Relaxed structures from a DFT study of Fe on Zr's site at the I2 stacking fault on (0001) in Zr (P63/mmc)

They can include metastable forms and reference structures, such as a clean host or a free molecule. Learned potentials proposed many of the starting structures, and made any amorphous part.

A guest at one site (FeZr119, net moment 3.2 μB), relaxed in r2SCAN:
120
Lattice="9.7341 -5.62 0 0 11.24 0 -1.6224 -0.9367 25.819" pbc="T T T"
Zr 6.492 -3.751 2.562
Zr 1.621 -0.938 2.572
Zr 4.864 -0.932 2.569
Zr 8.104 -0.941 2.568
Zr -0.002 1.873 2.572
Zr 3.237 1.869 2.562
Zr 6.492 1.869 2.568
Zr 1.625 4.679 2.569
Zr 4.864 4.688 2.568
Zr 8.107 4.681 2.573
Zr -0.002 7.498 2.562
Zr 3.237 7.489 2.568
Zr 4.863 -2.811 5.129
Zr 8.118 -2.814 5.148
Zr 3.235 -0.007 5.148
Zr 1.612 2.805 5.148
Zr 4.865 2.809 5.13
Zr 8.106 2.816 5.148
Zr -0.003 5.617 5.129
Zr 6.492 5.612 5.148
Zr 1.622 8.437 5.148
Zr -0.004 -0.002 5.168
Zr 6.486 -0.002 5.158
Zr 3.241 5.618 5.158
Zr 6.46 -3.737 7.706
Zr 8.117 -0.958 7.735
Zr 4.837 -0.943 7.736
Zr 3.262 1.883 7.708
Zr 6.492 1.89 7.736
Zr 1.602 4.66 7.736
Zr 4.883 4.677 7.736
Zr -0.006 7.463 7.706
Zr 3.229 7.509 7.735
Zr 1.552 -0.904 7.772
Zr -0.007 1.796 7.772
Zr 8.168 4.716 7.771
Zr 8.139 -2.869 10.3
Zr 4.87 -2.82 10.31
Fe -0.006 -0.003 10.311
Zr 3.162 -0.008 10.301
Zr 6.48 -0.004 10.3
Zr 1.574 2.742 10.301
Zr 4.849 2.799 10.311
Zr 8.139 2.87 10.301
Zr -0.008 5.628 10.31
Zr 3.237 5.614 10.3
Zr 6.555 5.613 10.301
Zr 1.585 8.483 10.3
Zr 8.153 -4.7 12.836
Zr 1.601 0.924 12.845
Zr 0.007 9.411 12.836
Zr 3.278 -1.884 12.904
Zr 6.52 -1.875 12.878
Zr 4.858 0.924 12.877
Zr 8.114 0.964 12.875
Zr 3.229 3.745 12.877
Zr 6.47 3.735 12.905
Zr 0.007 3.781 12.904
Zr 4.892 6.544 12.875
Zr 1.636 6.584 12.878
Zr 6.514 -3.753 15.445
Zr 3.235 1.868 15.449
Zr 0.006 7.518 15.445
Zr 1.624 -0.931 15.457
Zr 4.88 -0.936 15.476
Zr 8.12 -0.924 15.476
Zr 0.006 1.871 15.457
Zr 6.489 1.873 15.475
Zr 1.629 4.695 15.476
Zr 4.867 4.683 15.475
Zr 8.124 4.69 15.456
Zr 3.26 7.494 15.476
Zr 8.117 -4.682 18.052
Zr 3.247 -1.869 18.066
Zr 6.493 -1.875 18.057
Zr 1.624 0.938 18.053
Zr 4.869 0.94 18.058
Zr 8.117 0.941 18.057
Zr 0.005 3.747 18.066
Zr 3.248 3.747 18.058
Zr 6.495 3.75 18.066
Zr 1.623 6.561 18.057
Zr 4.874 6.559 18.057
Zr 0.004 9.37 18.052
Zr 6.492 -3.746 20.632
Zr 1.624 -0.935 20.636
Zr 4.87 -0.935 20.639
Zr 8.114 -0.936 20.636
Zr 0.002 1.874 20.636
Zr 3.245 1.874 20.632
Zr 6.491 1.875 20.638
Zr 1.625 4.686 20.639
Zr 4.869 4.684 20.638
Zr 8.114 4.685 20.636
Zr 0.002 7.496 20.632
Zr 3.246 7.494 20.636
Zr 8.111 -4.685 23.22
Zr 3.244 -1.874 23.223
Zr 6.49 -1.874 23.221
Zr 1.623 0.937 23.218
Zr 4.866 0.937 23.22
Zr 8.112 0.935 23.218
Zr -0.001 3.747 23.223
Zr 3.245 3.746 23.22
Zr 6.491 3.748 23.225
Zr 1.622 6.558 23.221
Zr 4.866 6.558 23.218
Zr -0.002 9.367 23.22
Zr 6.49 -3.748 25.801
Zr -1.622 -0.936 25.808
Zr 1.622 -0.937 25.801
Zr 4.867 -0.937 25.804
Zr 8.111 -0.936 25.803
Zr 0 1.873 25.801
Zr 3.244 1.873 25.801
Zr 6.489 1.874 25.802
Zr 1.622 4.684 25.804
Zr 4.867 4.683 25.802
Zr -0.001 7.495 25.801
Zr 3.245 7.493 25.803

A guest at one site (FeZr119, net moment 3.1 μB), relaxed in r2SCAN:
120
Lattice="9.7341 -5.62 0 0 11.24 0 -1.6224 -0.9367 25.819" pbc="T T T"
Zr 6.505 -3.745 2.556
Zr 1.634 -0.932 2.566
Zr 4.877 -0.925 2.563
Zr 8.116 -0.935 2.562
Zr 0.01 1.88 2.566
Zr 3.249 1.875 2.556
Zr 6.504 1.875 2.562
Zr 1.638 4.685 2.563
Zr 4.876 4.695 2.562
Zr 8.119 4.687 2.566
Zr 0.01 7.505 2.556
Zr 3.249 7.495 2.562
Zr 4.875 -2.805 5.123
Zr 8.13 -2.808 5.141
Zr 3.247 -0.001 5.142
Zr 1.624 2.812 5.142
Zr 4.877 2.815 5.123
Zr 8.118 2.823 5.142
Zr 0.01 5.624 5.123
Zr 6.504 5.618 5.142
Zr 1.634 8.444 5.141
Zr 0.008 0.004 5.161
Zr 6.498 0.005 5.152
Zr 3.254 5.625 5.152
Zr 6.471 -3.731 7.699
Zr 8.13 -0.951 7.729
Zr 4.85 -0.937 7.73
Zr 3.274 1.89 7.702
Zr 6.503 1.897 7.73
Zr 1.614 4.667 7.73
Zr 4.895 4.683 7.73
Zr 0.005 7.469 7.699
Zr 3.241 7.516 7.729
Zr 1.564 -0.898 7.765
Zr 0.005 1.803 7.765
Zr 8.181 4.722 7.764
Zr 8.15 -2.862 10.294
Zr 4.882 -2.814 10.304
Fe 0.006 0.003 10.305
Zr 3.174 -0.001 10.295
Zr 6.492 0.003 10.294
Zr 1.586 2.749 10.295
Zr 4.86 2.806 10.305
Zr 8.15 2.877 10.294
Zr 0.005 5.634 10.304
Zr 3.249 5.62 10.294
Zr 6.567 5.619 10.295
Zr 1.596 8.489 10.294
Zr 8.165 -4.693 12.829
Zr 1.613 0.931 12.839
Zr 0.018 9.418 12.829
Zr 3.29 -1.878 12.898
Zr 6.532 -1.868 12.872
Zr 4.87 0.93 12.87
Zr 8.126 0.971 12.869
Zr 6.482 3.742 12.899
Zr 0.019 3.788 12.898
Zr 3.241 3.752 12.87
Zr 1.649 6.591 12.872
Zr 4.904 6.551 12.869
Zr 6.526 -3.747 15.439
Zr 3.247 1.875 15.443
Zr 0.018 7.525 15.439
Zr 1.635 -0.925 15.451
Zr 4.891 -0.929 15.47
Zr 8.132 -0.917 15.47
Zr 0.017 1.878 15.451
Zr 6.501 1.879 15.469
Zr 1.641 4.701 15.47
Zr 4.878 4.69 15.469
Zr 8.136 4.697 15.45
Zr 3.272 7.501 15.47
Zr 8.129 -4.675 18.046
Zr 6.504 -1.868 18.05
Zr 1.636 0.944 18.046
Zr 1.634 6.567 18.05
Zr 0.016 9.377 18.046
Zr 3.259 -1.863 18.06
Zr 4.881 0.946 18.052
Zr 8.129 0.948 18.05
Zr 0.017 3.753 18.06
Zr 3.26 3.754 18.052
Zr 6.506 3.756 18.059
Zr 4.886 6.565 18.051
Zr 6.504 -3.739 20.626
Zr 1.636 -0.929 20.63
Zr 4.882 -0.929 20.633
Zr 8.125 -0.929 20.63
Zr 0.014 1.88 20.63
Zr 3.257 1.88 20.626
Zr 6.503 1.882 20.632
Zr 1.636 4.692 20.633
Zr 4.881 4.69 20.632
Zr 8.126 4.691 20.629
Zr 0.014 7.502 20.626
Zr 3.258 7.5 20.63
Zr 8.123 -4.679 23.213
Zr 3.256 -1.868 23.216
Zr 6.503 -1.867 23.214
Zr 1.636 0.944 23.212
Zr 4.878 0.944 23.214
Zr 8.124 0.941 23.212
Zr 0.011 3.753 23.216
Zr 3.257 3.752 23.214
Zr 6.504 3.754 23.218
Zr 1.634 6.565 23.214
Zr 4.877 6.564 23.212
Zr 0.009 9.374 23.213
Zr 3.257 -3.741 25.797
Zr 6.502 -3.741 25.794
Zr -1.61 -0.93 25.802
Zr 1.634 -0.931 25.795
Zr 4.879 -0.93 25.798
Zr 0.012 1.88 25.795
Zr 3.256 1.88 25.796
Zr 6.501 1.88 25.796
Zr -1.611 4.69 25.797
Zr 1.634 4.69 25.798
Zr 4.879 4.689 25.796
Zr 0.011 7.501 25.794

A guest at one site (FeZr119, net moment 3.4 μB), relaxed in r2SCAN:
120
Lattice="9.7341 -5.62 0 0 11.24 0 -1.6224 -0.9367 25.819" pbc="T T T"
Zr 6.491 -3.741 2.579
Zr 1.636 -0.924 2.571
Zr 4.854 -0.924 2.57
Zr 8.114 -0.931 2.553
Zr 0.013 1.887 2.571
Zr 3.244 1.879 2.598
Zr 6.478 1.886 2.57
Zr 1.623 4.674 2.57
Zr 4.868 4.675 2.57
Zr 8.111 4.688 2.552
Zr 0.001 7.5 2.579
Zr 3.245 7.5 2.553
Zr 4.861 -2.783 5.136
Zr 8.134 -2.81 5.138
Zr -0.029 -0.011 5.115
Zr 6.518 -0.011 5.116
Zr 8.089 2.809 5.138
Zr 0.015 5.61 5.136
Zr 6.472 5.609 5.138
Zr 3.244 5.658 5.115
Zr 1.629 8.458 5.138
Zr 3.243 0.068 5.191
Zr 1.675 2.784 5.191
Zr 4.813 2.784 5.189
Zr 6.485 -3.744 7.711
Zr 1.608 -0.864 7.706
Zr 4.875 -0.868 7.705
Zr 8.132 -0.946 7.718
Zr 0.052 1.832 7.706
Zr 6.426 1.831 7.706
Fe 3.243 1.877 7.726
Zr 1.681 4.664 7.705
Zr 4.794 4.657 7.706
Zr 8.083 4.672 7.717
Zr -0.005 7.495 7.711
Zr 3.243 7.523 7.718
Zr 3.24 0.044 10.222
Zr 1.654 2.791 10.222
Zr 4.827 2.792 10.223
Zr 4.873 -2.778 10.289
Zr 8.128 -2.83 10.287
Zr -0.032 -0.014 10.303
Zr 6.513 -0.015 10.305
Zr 8.085 2.789 10.286
Zr 0.026 5.616 10.289
Zr 6.454 5.614 10.286
Zr 3.24 5.655 10.305
Zr 1.609 8.461 10.287
Zr 3.251 -1.841 12.846
Zr 1.634 0.948 12.848
Zr 4.868 0.947 12.848
Zr 0.027 3.743 12.847
Zr 3.25 3.75 12.848
Zr 6.475 3.743 12.849
Zr 8.11 -4.678 12.886
Zr 6.503 -1.87 12.891
Zr 8.126 0.942 12.889
Zr 1.628 6.574 12.891
Zr 4.875 6.573 12.889
Zr 0 9.37 12.887
Zr 6.497 -3.74 15.483
Zr 1.629 -0.924 15.456
Zr 4.873 -0.922 15.457
Zr 8.131 -0.933 15.467
Zr 0.01 1.88 15.456
Zr 3.252 1.882 15.452
Zr 6.492 1.879 15.458
Zr 1.634 4.688 15.457
Zr 4.869 4.689 15.458
Zr 8.109 4.687 15.465
Zr 0.005 7.503 15.483
Zr 3.254 7.515 15.467
Zr 8.118 -4.677 18.06
Zr 3.248 -1.865 18.053
Zr 6.493 -1.864 18.059
Zr 1.627 0.944 18.053
Zr 4.869 0.945 18.055
Zr 8.113 0.942 18.061
Zr 0.005 3.752 18.053
Zr 3.249 3.751 18.055
Zr 6.492 3.753 18.052
Zr 1.628 6.562 18.059
Zr 4.868 6.562 18.061
Zr 0.005 9.376 18.06
Zr 6.493 -3.739 20.639
Zr 1.627 -0.926 20.635
Zr 4.872 -0.93 20.633
Zr 8.115 -0.932 20.637
Zr 0.007 1.879 20.635
Zr 3.246 1.879 20.637
Zr 6.492 1.881 20.634
Zr 1.627 4.691 20.633
Zr 4.871 4.688 20.634
Zr 8.113 4.689 20.634
Zr 0.005 7.5 20.639
Zr 3.246 7.501 20.637
Zr 8.115 -4.677 23.219
Zr 3.245 -1.866 23.218
Zr 6.49 -1.868 23.222
Zr 1.625 0.943 23.226
Zr 4.869 0.943 23.219
Zr 8.113 0.943 23.222
Zr 0.002 3.751 23.218
Zr 3.247 3.752 23.219
Zr 6.492 3.753 23.22
Zr 1.624 6.561 23.222
Zr 4.869 6.562 23.222
Zr 0.003 9.374 23.219
Zr 3.252 -3.736 25.802
Zr 6.493 -3.746 25.803
Zr -1.615 -0.928 25.798
Zr 1.625 -0.931 25.808
Zr 4.864 -0.927 25.798
Zr 0.002 1.88 25.808
Zr 3.248 1.88 25.809
Zr 6.491 1.875 25.803
Zr -1.614 4.692 25.802
Zr 1.625 4.684 25.798
Zr 4.865 4.692 25.803
Zr -0.002 7.504 25.803

A guest at one site (FeZr119, net moment 4 μB), relaxed in r2SCAN:
120
Lattice="9.7341 -5.62 0 0 11.24 0 -1.6224 -0.9367 25.819" pbc="T T T"
Zr 3.239 0.056 0.025
Zr 1.667 2.778 0.025
Zr 4.812 2.779 0.025
Zr 1.62 -0.867 2.55
Zr 4.858 -0.868 2.549
Zr 8.119 -0.947 2.549
Zr 0.058 1.837 2.55
Zr 6.418 1.836 2.549
Fe 3.238 1.87 2.545
Zr 1.677 4.642 2.549
Zr 4.799 4.641 2.549
Zr 8.091 4.672 2.549
Zr 3.239 7.506 2.549
Zr 6.483 -3.75 2.55
Zr -0.006 7.49 2.55
Zr 4.857 -2.783 5.105
Zr 8.131 -2.826 5.106
Zr -0.032 -0.018 5.128
Zr 6.504 -0.017 5.129
Zr 3.236 0.056 5.062
Zr 1.666 2.775 5.062
Zr 4.807 2.776 5.062
Zr 8.076 2.793 5.106
Zr 0.017 5.599 5.105
Zr 3.237 5.642 5.129
Zr 6.456 5.598 5.106
Zr 1.617 8.456 5.106
Zr 6.478 -3.752 7.679
Zr 1.624 -0.933 7.695
Zr 4.841 -0.935 7.696
Zr 8.098 -0.94 7.701
Zr 0.004 1.874 7.695
Zr 3.235 1.868 7.661
Zr 6.464 1.877 7.695
Zr 1.61 4.661 7.696
Zr 4.857 4.661 7.695
Zr 8.105 4.68 7.701
Zr -0.011 7.487 7.679
Zr 3.235 7.484 7.701
Zr 4.859 -2.818 10.283
Zr 8.099 -2.816 10.281
Zr -0.009 -0.005 10.293
Zr 3.234 -0.003 10.282
Zr 6.478 -0.005 10.291
Zr 1.614 2.803 10.282
Zr 4.855 2.804 10.283
Zr 8.105 2.804 10.282
Zr -0.011 5.618 10.283
Zr 3.234 5.614 10.291
Zr 6.48 5.618 10.282
Zr 1.61 8.423 10.281
Zr 8.112 -4.681 12.88
Zr 3.245 -1.872 12.877
Zr 6.491 -1.873 12.88
Zr 1.623 0.938 12.882
Zr 4.868 0.938 12.882
Zr 8.113 0.938 12.882
Zr 0.001 3.747 12.877
Zr 3.246 3.748 12.882
Zr 6.491 3.748 12.878
Zr 1.623 6.559 12.88
Zr 4.868 6.558 12.882
Zr 0.001 9.366 12.88
Zr 6.491 -3.745 15.475
Zr 1.624 -0.935 15.474
Zr 4.869 -0.936 15.471
Zr 8.113 -0.936 15.474
Zr 0.002 1.875 15.474
Zr 3.245 1.874 15.476
Zr 6.491 1.876 15.474
Zr 1.623 4.686 15.471
Zr 4.87 4.684 15.474
Zr 8.113 4.685 15.471
Zr 0.001 7.495 15.475
Zr 3.245 7.495 15.474
Zr 8.11 -4.684 18.066
Zr 3.242 -1.874 18.065
Zr 6.487 -1.874 18.066
Zr 1.62 0.936 18.071
Zr 4.866 0.937 18.066
Zr 8.109 0.936 18.069
Zr -0.002 3.745 18.065
Zr 3.243 3.746 18.066
Zr 6.488 3.746 18.066
Zr 1.62 6.556 18.066
Zr 4.865 6.556 18.069
Zr -0.002 9.366 18.066
Zr 6.486 -3.75 20.646
Zr 1.619 -0.938 20.649
Zr 4.862 -0.937 20.639
Zr 8.111 -0.937 20.646
Zr -0.003 1.872 20.649
Zr 3.241 1.872 20.649
Zr 6.487 1.87 20.647
Zr 1.619 4.68 20.639
Zr 4.862 4.684 20.647
Zr 8.111 4.683 20.64
Zr -0.005 7.493 20.646
Zr 3.244 7.493 20.646
Zr 8.118 -4.679 23.228
Zr 3.228 -1.869 23.228
Zr 6.485 -1.876 23.22
Zr 4.851 0.941 23.228
Zr 8.108 0.935 23.242
Zr -0.005 3.731 23.228
Zr 3.24 3.731 23.228
Zr 6.484 3.744 23.22
Zr 1.618 6.555 23.22
Zr 4.863 6.555 23.242
Zr 0.006 9.371 23.228
Zr 1.617 0.934 23.26
Zr 6.511 -3.761 25.807
Zr 3.239 -3.72 25.805
Zr 4.883 -0.951 25.783
Zr 6.459 1.858 25.806
Zr -1.603 4.666 25.805
Zr 1.618 4.705 25.783
Zr 4.838 4.665 25.806
Zr 8.085 4.669 25.783
Zr -0.003 7.52 25.807

A guest at one site (FeZr119, net moment 4 μB), relaxed in r2SCAN:
120
Lattice="9.7341 -5.62 0 0 11.24 0 -1.6224 -0.9367 25.819" pbc="T T T"
Zr 8.106 -0.962 2.54
Zr 1.566 -0.904 2.498
Zr 4.833 -0.921 2.539
Zr -0.007 1.821 2.5
Zr 6.506 1.894 2.537
Zr 1.612 4.659 2.537
Zr 4.885 4.7 2.539
Zr 8.153 4.716 2.501
Zr 3.214 7.513 2.541
Zr 6.46 -3.73 2.56
Zr 3.259 1.89 2.562
Zr -0.008 7.473 2.562
Zr 4.859 -2.807 5.121
Zr 8.114 -2.814 5.112
Zr -0.007 0.003 5.078
Zr 3.223 -0.003 5.112
Zr 6.48 0.004 5.1
Zr 1.602 2.808 5.111
Zr 4.859 2.813 5.122
Zr 8.102 2.826 5.112
Zr -0.008 5.624 5.121
Zr 3.235 5.622 5.1
Zr 6.491 5.618 5.112
Zr 1.613 8.448 5.112
Zr 6.48 -3.746 7.711
Zr 1.612 -0.936 7.701
Zr 4.855 -0.932 7.704
Zr 8.096 -0.936 7.703
Zr -0.012 1.877 7.7
Zr 3.23 1.874 7.709
Zr 6.479 1.872 7.704
Zr 1.612 4.684 7.704
Zr 4.853 4.687 7.704
Zr 8.098 4.684 7.698
Zr -0.012 7.498 7.71
Zr 3.23 7.492 7.703
Zr 4.854 -2.809 10.298
Zr 8.1 -2.808 10.299
Zr -0.014 0 10.29
Zr 3.232 0.001 10.297
Zr 6.476 0.001 10.296
Zr 1.609 2.811 10.297
Zr 4.854 2.811 10.297
Zr 8.099 2.812 10.298
Zr -0.013 5.621 10.298
Zr 3.232 5.622 10.295
Zr 6.476 5.621 10.298
Zr 1.61 8.432 10.299
Zr 8.111 -4.678 12.892
Zr 3.244 -1.865 12.894
Zr 6.489 -1.866 12.893
Zr 1.619 0.943 12.888
Zr 4.865 0.944 12.893
Zr 8.111 0.945 12.89
Zr -0.001 3.755 12.895
Zr 3.243 3.754 12.892
Zr 6.488 3.755 12.895
Zr 1.621 6.565 12.893
Zr 4.866 6.565 12.891
Zr -0.003 9.376 12.893
Zr 6.489 -3.739 15.484
Zr 1.621 -0.928 15.484
Zr 4.866 -0.929 15.49
Zr 8.109 -0.927 15.485
Zr -0.001 1.879 15.484
Zr 3.242 1.881 15.484
Zr 6.488 1.88 15.485
Zr 1.623 4.692 15.489
Zr 4.864 4.69 15.485
Zr 8.108 4.691 15.488
Zr -0.002 7.5 15.484
Zr 3.243 7.502 15.485
Zr 8.107 -4.678 18.083
Zr 3.24 -1.865 18.08
Zr 6.483 -1.869 18.081
Zr 1.616 0.941 18.074
Zr 4.864 0.941 18.08
Zr 8.106 0.945 18.074
Zr -0.003 3.752 18.079
Zr 3.239 3.754 18.081
Zr 6.485 3.753 18.084
Zr 1.616 6.561 18.081
Zr 4.864 6.561 18.072
Zr -0.005 9.373 18.082
Zr 8.107 -0.931 20.647
Zr 3.241 1.879 20.648
Zr 3.24 7.499 20.647
Zr 6.495 -3.749 20.655
Zr 1.605 -0.938 20.656
Zr 4.862 -0.93 20.668
Zr -0.016 1.874 20.655
Zr 6.484 1.892 20.655
Zr 1.616 4.688 20.669
Zr 4.873 4.684 20.655
Zr 8.109 4.689 20.688
Zr -0.005 7.513 20.655
Zr 3.213 -1.856 23.235
Zr 6.485 -1.897 23.235
Zr 8.105 0.917 23.212
Zr 1.638 0.954 23.212
Zr 4.885 0.958 23.238
Zr -0.009 3.724 23.237
Zr 3.265 3.764 23.236
Zr 1.592 6.577 23.235
Zr 4.839 6.574 23.214
Zr 8.106 -4.736 23.275
Zr 6.533 3.781 23.274
Zr -0.056 9.4 23.276
Zr 6.487 -3.813 25.795
Zr 3.224 -3.734 25.795
Zr 1.552 -0.899 25.795
Zr 4.861 -0.933 25.796
Zr 8.104 -0.947 25.795
Zr -0.01 1.805 25.795
Zr 3.251 1.886 25.795
Zr 6.546 1.92 25.795
Zr 1.617 4.69 25.796
Zr 4.927 4.72 25.795
Fe 8.105 4.688 25.798
Zr -0.065 7.535 25.795
